Relaxed structures: P21/c As2S3(010) on Pnma SrZrO3(001)

2 cells of As2S3(010) on 2 of SrZrO3(001), with [100] along [010]; the film is strained by +1.6% and −3.7% in the plane and +0.4% along its normal. The learned potential PET-MAD placed the film on the substrate, for up to three pairs of terminations. DFT then relaxed up to 6 Å on each side of the interface, with the rest of the substrate held and the rest of the film rigid, and the same atoms of each slab alone.

The interface (32 As, 84 O, 48 S, 28 Sr and 28 Zr atoms), relaxed in r2SCAN+rVV10:
220
Lattice="0 8.203 0 -11.6516 0 0 0 0 51.2" pbc="T T F"
O -9.732 0.054 6.574
O -3.907 0.054 6.574
O -9.732 4.051 6.573
O -3.906 4.051 6.573
O -6.043 6.154 7.077
O -0.218 6.154 7.077
Sr -8.597 6.155 7.285
Sr -2.771 6.155 7.285
Sr -8.569 2.054 7.447
Sr -2.743 2.054 7.447
O -6.005 2.052 7.522
O -0.179 2.052 7.522
Zr -11.409 4.15 7.516
Zr -5.583 4.15 7.516
Zr -11.409 8.158 7.515
Zr -5.584 8.158 7.515
O -7.525 4.293 8.668
O -1.699 4.293 8.668
O -7.524 8.012 8.669
O -1.698 8.012 8.669
O -10.53 4.355 9.27
O -4.704 4.355 9.27
O -10.528 7.947 9.267
O -4.703 7.947 9.267
O -8.913 2.052 9.941
O -3.087 2.052 9.941
Zr -8.702 0.008 10.34
Zr -2.876 0.008 10.34
Zr -8.701 4.094 10.341
Zr -2.876 4.094 10.341
Sr -11.468 2.052 10.402
Sr -5.642 2.052 10.402
Sr -6.022 6.154 10.374
Sr -0.196 6.154 10.374
O -8.619 6.153 10.75
O -2.793 6.153 10.75
O -7.064 0.313 11.593
O -1.238 0.313 11.593
O -7.064 3.789 11.593
O -1.238 3.789 11.593
O -9.977 0.313 12.029
O -4.151 0.313 12.029
O -9.977 3.789 12.029
O -4.151 3.789 12.029
O -11.544 6.152 12.836
O -5.718 6.152 12.836
Sr -8.561 2.051 13.221
Sr -2.735 2.051 13.221
Zr -5.826 0 13.257
Zr 0 0 13.257
Zr -5.826 4.102 13.257
Zr 0 4.102 13.257
Sr -8.917 6.152 13.292
Sr -3.091 6.152 13.292
O -5.933 2.051 13.677
O -0.107 2.051 13.677
O -7.5 4.414 14.484
O -1.675 4.414 14.484
O -7.5 7.89 14.484
O -1.675 7.89 14.484
O -10.413 4.414 14.92
O -4.588 4.414 14.92
O -10.413 7.89 14.92
O -4.588 7.89 14.92
O -8.846 2.051 15.727
O -3.02 2.051 15.727
Zr -8.739 0 16.148
Zr -2.913 0 16.148
Zr -8.739 4.102 16.148
Zr -2.913 4.102 16.148
Sr -6.004 6.152 16.112
Sr -0.178 6.152 16.112
Sr -11.474 2.051 16.183
Sr -5.648 2.051 16.183
O -8.631 6.152 16.568
O -2.806 6.152 16.568
O -7.064 0.313 17.375
O -1.238 0.313 17.375
O -7.064 3.789 17.375
O -1.238 3.789 17.375
O -9.977 0.313 17.811
O -4.151 0.313 17.811
O -9.977 3.789 17.811
O -4.151 3.789 17.811
O -11.544 6.152 18.618
O -5.718 6.152 18.618
Zr -5.826 0 19.039
Zr 0 0 19.039
Sr -8.561 2.051 19.003
Sr -2.735 2.051 19.003
Zr -5.826 4.102 19.039
Zr 0 4.102 19.039
Sr -8.917 6.152 19.074
Sr -3.091 6.152 19.074
O -5.933 2.051 19.459
O -0.107 2.051 19.459
O -7.5 4.414 20.266
O -1.675 4.414 20.266
O -7.5 7.89 20.266
O -1.675 7.89 20.266
O -10.391 4.428 20.7
O -4.575 4.411 20.704
O -10.39 7.878 20.699
O -4.577 7.895 20.705
O -3.026 2.051 21.549
O -8.861 2.049 21.575
Sr -11.461 2.05 21.926
Sr -5.61 2.058 21.933
Zr -8.76 4.116 21.937
Sr -5.955 6.151 21.914
Sr -0.201 6.153 21.885
Zr -8.762 8.178 21.94
Zr -2.928 4.107 21.962
Zr -2.93 8.201 21.96
O -8.497 6.151 22.35
O -2.792 6.154 22.366
O -1.085 0.21 22.951
O -1.082 3.89 22.951
O -6.99 0.325 23.11
O -6.964 3.831 23.075
O -4.132 0.212 23.646
O -4.129 3.888 23.642
O -9.877 0.12 23.659
O -9.864 3.955 23.664
O -11.489 6.154 24.601
Zr -0.203 0.021 24.727
Zr -0.2 4.069 24.73
O -5.674 6.16 24.669
Zr -6.003 0.057 24.787
Zr -6.009 4.074 24.774
Sr -8.898 6.107 24.813
Sr -8.82 2.004 24.886
Sr -3.069 6.166 24.892
O -11.451 2.053 24.969
Sr -3.036 2.068 25.112
O -5.635 2.066 25.194
O -1.872 4.176 25.668
O -1.874 8.162 25.671
O -7.643 4.079 25.896
O -7.618 8.05 25.918
S -10.564 0.275 27.312
S -10.613 4.453 27.328
S -4.37 4.108 27.379
S -4.361 8.154 27.403
As -6.027 2.732 28.144
As -9.071 2.936 28.08
As -9.047 6.975 28.126
As -6.038 6.833 28.19
S -1.765 2.06 28.252
S -1.772 6.185 28.271
As -0.087 0.798 29.217
As -3.285 0.711 29.314
S -7.511 4.061 29.297
As -3.294 4.822 29.306
As -0.111 4.931 29.258
S -7.507 8.174 29.315
S -10.212 2.299 29.958
S -10.216 6.405 30.015
S -4.908 2.108 30.079
S -4.918 6.197 30.113
S -1.434 2.21 32.099
S -1.434 6.311 32.099
S -7.858 2.212 32.274
S -7.858 6.313 32.274
As -3.042 3.675 32.85
As -3.042 7.777 32.85
As -6.269 3.687 32.972
As -6.269 7.788 32.972
S -10.453 0.352 33.1
S -10.453 4.453 33.1
S -4.622 2.404 33.955
S -4.622 6.505 33.955
As -0.448 1.636 34.08
As -0.448 5.738 34.08
As -8.87 1.619 34.201
As -8.87 5.721 34.201
S -2.033 0.162 34.781
S -2.033 4.264 34.781
S -7.258 0.159 34.951
S -7.258 4.26 34.951
S -10.783 0.088 36.925
S -10.783 4.189 36.925
S -4.366 0.088 37.103
S -4.366 4.189 37.103
As -9.176 2.722 37.681
As -9.176 6.824 37.681
As -5.951 2.712 37.804
As -5.951 6.813 37.804
S -1.768 1.946 37.925
S -1.768 6.047 37.925
S -7.597 3.994 38.782
S -7.597 8.095 38.782
As -0.124 0.663 38.902
As -0.124 4.765 38.902
As -3.346 0.673 39.027
As -3.346 4.774 39.027
S -10.193 2.136 39.608
S -10.193 6.238 39.608
S -4.962 2.134 39.78
S -4.962 6.235 39.78
S -1.444 2.34 41.81
S -1.444 6.442 41.81
S -7.917 2.323 41.93
S -7.917 6.424 41.93
As -6.315 3.805 42.606
As -3.083 3.795 42.551
As -6.315 7.907 42.606
As -3.083 7.897 42.551
S -10.492 0.456 42.832
S -10.492 4.557 42.832
S -4.669 2.513 43.596
S -4.669 6.614 43.596
As -0.484 1.756 43.781
As -0.484 5.857 43.781
As -8.87 1.745 43.882
As -8.87 5.846 43.882
S -2.092 0.286 44.493
S -2.092 4.388 44.493
S -7.263 0.274 44.583
S -7.263 4.376 44.583

The strained slab of P21/c As2S3(010) alone (32 As and 48 S atoms), relaxed in r2SCAN+rVV10:
80
Lattice="0 8.203 0 -11.6516 0 0 0 0 30.72" pbc="T T F"
S -10.879 0.063 6.716
S -10.879 4.164 6.715
S -4.388 0.045 6.817
S -4.388 4.146 6.816
As -9.265 2.721 7.433
As -9.264 6.822 7.433
As -6.008 2.705 7.541
As -6.008 6.806 7.541
S -1.816 1.931 7.682
S -1.816 6.032 7.682
S -7.645 3.992 8.515
S -7.645 8.094 8.515
As -0.181 0.647 8.691
As -3.396 0.659 8.749
As -0.181 4.749 8.691
As -3.396 4.76 8.749
S -10.234 2.117 9.375
S -10.233 6.218 9.375
S -5.037 2.096 9.502
S -5.037 6.197 9.501
S -1.514 2.311 11.52
S -1.514 6.413 11.52
S -7.938 2.313 11.695
S -7.938 6.415 11.695
As -3.122 3.777 12.271
As -3.122 7.878 12.271
As -6.349 3.788 12.393
As -6.349 7.89 12.393
S -10.533 0.453 12.521
S -10.533 4.555 12.521
S -4.701 2.505 13.375
S -4.701 6.607 13.375
As -0.528 1.738 13.501
As -0.528 5.839 13.501
As -8.95 1.721 13.622
As -8.95 5.822 13.622
S -2.113 0.264 14.201
S -2.113 4.365 14.201
S -7.338 0.26 14.372
S -7.338 4.362 14.372
S -10.863 0.189 16.346
S -10.863 4.291 16.346
S -4.446 0.189 16.524
S -4.446 4.291 16.524
As -9.255 2.824 17.102
As -9.255 6.925 17.102
As -6.031 2.813 17.225
As -6.031 6.915 17.225
S -1.848 2.047 17.345
S -1.848 6.149 17.345
S -7.677 4.095 18.203
S -7.677 8.197 18.203
As -0.204 0.765 18.323
As -0.204 4.866 18.323
As -3.426 0.774 18.448
As -3.426 4.876 18.448
S -10.273 2.238 19.028
S -10.273 6.339 19.028
S -5.042 2.235 19.201
S -5.042 6.337 19.201
S -1.524 2.442 21.23
S -1.524 6.543 21.23
S -7.997 2.424 21.351
S -7.997 6.526 21.351
As -6.394 3.907 22.027
As -3.163 3.897 21.972
As -6.394 8.008 22.027
As -3.163 7.998 21.972
S -10.572 0.557 22.253
S -10.572 4.659 22.253
S -4.748 2.615 23.017
S -4.748 6.716 23.017
As -0.563 1.857 23.202
As -0.563 5.959 23.202
As -8.95 1.846 23.303
As -8.95 5.948 23.303
S -2.172 0.388 23.914
S -2.172 4.489 23.914
S -7.343 0.376 24.004
S -7.343 4.477 24.004

The interface (32 As, 84 O, 48 S, 28 Sr and 28 Zr atoms), relaxed in r2SCAN+rVV10:
220
Lattice="0 8.203 0 -11.6516 0 0 0 0 51.84" pbc="T T F"
O -7.798 0.058 6.62
O -1.972 0.058 6.62
O -9.795 3.995 6.743
O -3.969 3.995 6.743
O -11.533 6.17 7.296
O -5.707 6.17 7.296
Sr -8.857 6.202 7.577
Sr -3.032 6.202 7.577
Zr -6.155 8.143 7.645
Zr -0.329 8.143 7.645
Sr -8.7 2.092 7.669
Sr -2.874 2.092 7.669
Zr -11.448 4.144 7.734
Zr -5.622 4.144 7.734
O -5.961 2.047 7.858
O -0.136 2.047 7.858
O -7.567 4.371 8.819
O -1.741 4.371 8.819
O -10.204 8.005 9.084
O -4.378 8.005 9.084
O -7.256 7.757 9.209
O -1.43 7.757 9.209
O -10.532 4.295 9.479
O -4.706 4.295 9.479
O -8.798 2.05 10.175
O -2.972 2.05 10.175
Sr -11.504 2.05 10.569
Sr -5.678 2.05 10.569
Zr -8.694 4.105 10.56
Zr -2.868 4.105 10.56
Sr -5.908 6.191 10.574
Sr -0.083 6.191 10.574
Zr -8.762 8.201 10.574
Zr -2.936 8.201 10.574
O -8.745 6.142 10.995
O -2.919 6.142 10.995
O -7.064 0.313 11.805
O -1.238 0.313 11.805
O -7.064 3.789 11.805
O -1.238 3.789 11.805
O -9.977 0.313 12.241
O -4.151 0.313 12.241
O -9.977 3.789 12.241
O -4.151 3.789 12.241
O -11.544 6.152 13.048
O -5.718 6.152 13.048
Sr -8.561 2.051 13.433
Sr -2.735 2.051 13.433
Zr -5.826 0 13.469
Zr 0 0 13.469
Zr -5.826 4.102 13.469
Zr 0 4.102 13.469
Sr -8.917 6.152 13.504
Sr -3.091 6.152 13.504
O -5.933 2.051 13.889
O -0.107 2.051 13.889
O -7.5 4.414 14.696
O -1.675 4.414 14.696
O -7.5 7.89 14.696
O -1.675 7.89 14.696
O -10.413 4.414 15.132
O -4.588 4.414 15.132
O -10.413 7.89 15.132
O -4.588 7.89 15.132
O -8.846 2.051 15.939
O -3.02 2.051 15.939
Sr -6.004 6.152 16.324
Sr -0.178 6.152 16.324
Zr -8.739 0 16.36
Zr -2.913 0 16.36
Sr -11.474 2.051 16.395
Sr -5.648 2.051 16.395
Zr -8.739 4.102 16.36
Zr -2.913 4.102 16.36
O -8.631 6.152 16.78
O -2.806 6.152 16.78
O -7.064 0.313 17.587
O -1.238 0.313 17.587
O -7.064 3.789 17.587
O -1.238 3.789 17.587
O -9.977 0.313 18.023
O -4.151 0.313 18.023
O -9.977 3.789 18.023
O -4.151 3.789 18.023
O -11.544 6.152 18.83
O -5.718 6.152 18.83
Sr -8.561 2.051 19.215
Sr -2.735 2.051 19.215
Zr -5.826 0 19.25
Zr 0 0 19.25
Zr -5.826 4.102 19.25
Zr 0 4.102 19.25
Sr -8.917 6.152 19.286
Sr -3.091 6.152 19.286
O -5.933 2.051 19.671
O -0.107 2.051 19.671
O -7.5 4.414 20.478
O -1.675 4.414 20.478
O -7.5 7.89 20.478
O -1.675 7.89 20.478
O -10.32 7.783 20.759
O -10.416 4.385 20.946
O -4.588 4.353 20.919
O -4.582 7.904 20.89
O -8.817 2.039 21.737
O -2.921 2.044 21.75
Sr -5.655 2.069 22.087
Sr -5.981 6.107 22.06
Zr -8.807 8.194 22.117
Zr -2.903 8.194 22.135
Sr -11.538 2.128 22.21
Zr -8.772 4.096 22.182
Zr -2.903 4.109 22.155
Sr -0.098 6.166 22.174
O -2.904 6.156 22.509
O -8.601 6.151 22.553
O -6.904 3.861 23.172
O -1.12 3.968 23.24
O -10.464 0.184 23.319
O -4.455 0.367 23.578
O -1.703 0.171 23.806
O -7.435 0.272 23.76
O -4.071 3.806 23.85
O -9.912 3.88 23.9
O -11.636 6.159 24.713
O -5.648 6.169 24.706
Zr -5.804 0.067 24.919
Zr -5.99 4.078 24.902
Sr -3 6.173 25.012
Zr -11.461 0.031 25.061
Sr -2.911 2.021 25.112
Zr -0.21 4.124 25.061
Sr -8.876 6.12 25.095
O -0.047 2.069 25.174
Sr -8.828 2.147 25.45
O -5.774 2.054 25.432
O -7.611 4.245 25.889
O -1.971 4.169 25.904
O -9.796 8.179 26.015
O -4.273 8.047 26.497
S -1.188 7.234 27.37
S -10.271 4.797 27.454
S -6.916 7.082 27.578
As -5.04 0.173 28.081
S -0.942 2.596 28.102
S -7.231 2.702 28.299
As -2.419 4.271 28.626
As -5.658 4.268 28.735
As -11.232 6.229 28.765
As -2.386 0.294 28.882
S -9.821 1.148 28.944
S -3.923 6.946 29.526
As -7.948 6.853 29.603
S -4.049 3.166 29.902
As -11.553 2.178 30.064
As -8.235 2.144 30.209
S -1.089 5.144 30.207
S -6.593 5.239 30.565
S -1.096 0.316 30.675
S -6.96 0.313 30.802
S -10.073 0.712 32.714
S -10.073 4.814 32.714
S -3.648 0.71 32.888
S -3.648 4.812 32.888
As -8.464 3.348 33.465
As -8.464 7.449 33.465
As -5.237 3.337 33.586
As -5.237 7.438 33.586
S -1.054 2.57 33.714
S -1.054 6.672 33.714
S -6.885 0.518 34.569
S -6.885 4.62 34.569
As -11.058 1.286 34.694
As -11.058 5.387 34.694
As -2.636 1.302 34.815
As -2.636 5.404 34.815
S -9.473 2.76 35.395
S -9.473 6.861 35.395
S -4.249 2.763 35.565
S -4.249 6.864 35.565
S -0.724 2.834 37.539
S -0.724 6.936 37.539
S -7.14 2.834 37.717
S -7.14 6.936 37.717
As -2.331 0.2 38.295
As -2.331 4.301 38.295
As -5.555 0.21 38.418
As -5.555 4.312 38.418
S -9.738 0.976 38.539
S -9.738 5.077 38.539
S -3.909 3.03 39.396
S -3.909 7.131 39.396
As -11.382 2.259 39.516
As -11.382 6.36 39.516
As -8.16 2.249 39.642
As -8.16 6.35 39.642
S -1.314 0.786 40.222
S -1.314 4.887 40.222
S -6.544 0.788 40.394
S -6.544 4.89 40.394
S -10.062 0.582 42.424
S -10.062 4.683 42.424
S -3.589 0.599 42.544
S -3.589 4.7 42.544
As -8.424 3.228 43.165
As -5.192 3.218 43.22
As -8.424 7.33 43.165
As -5.192 7.319 43.22
S -1.015 2.466 43.446
S -1.015 6.568 43.446
S -6.838 0.409 44.21
S -6.838 4.51 44.21
As -11.023 1.166 44.395
As -11.023 5.267 44.395
As -2.636 1.177 44.496
As -2.636 5.279 44.496
S -9.415 2.635 45.107
S -9.415 6.737 45.107
S -4.243 2.648 45.197
S -4.243 6.749 45.197
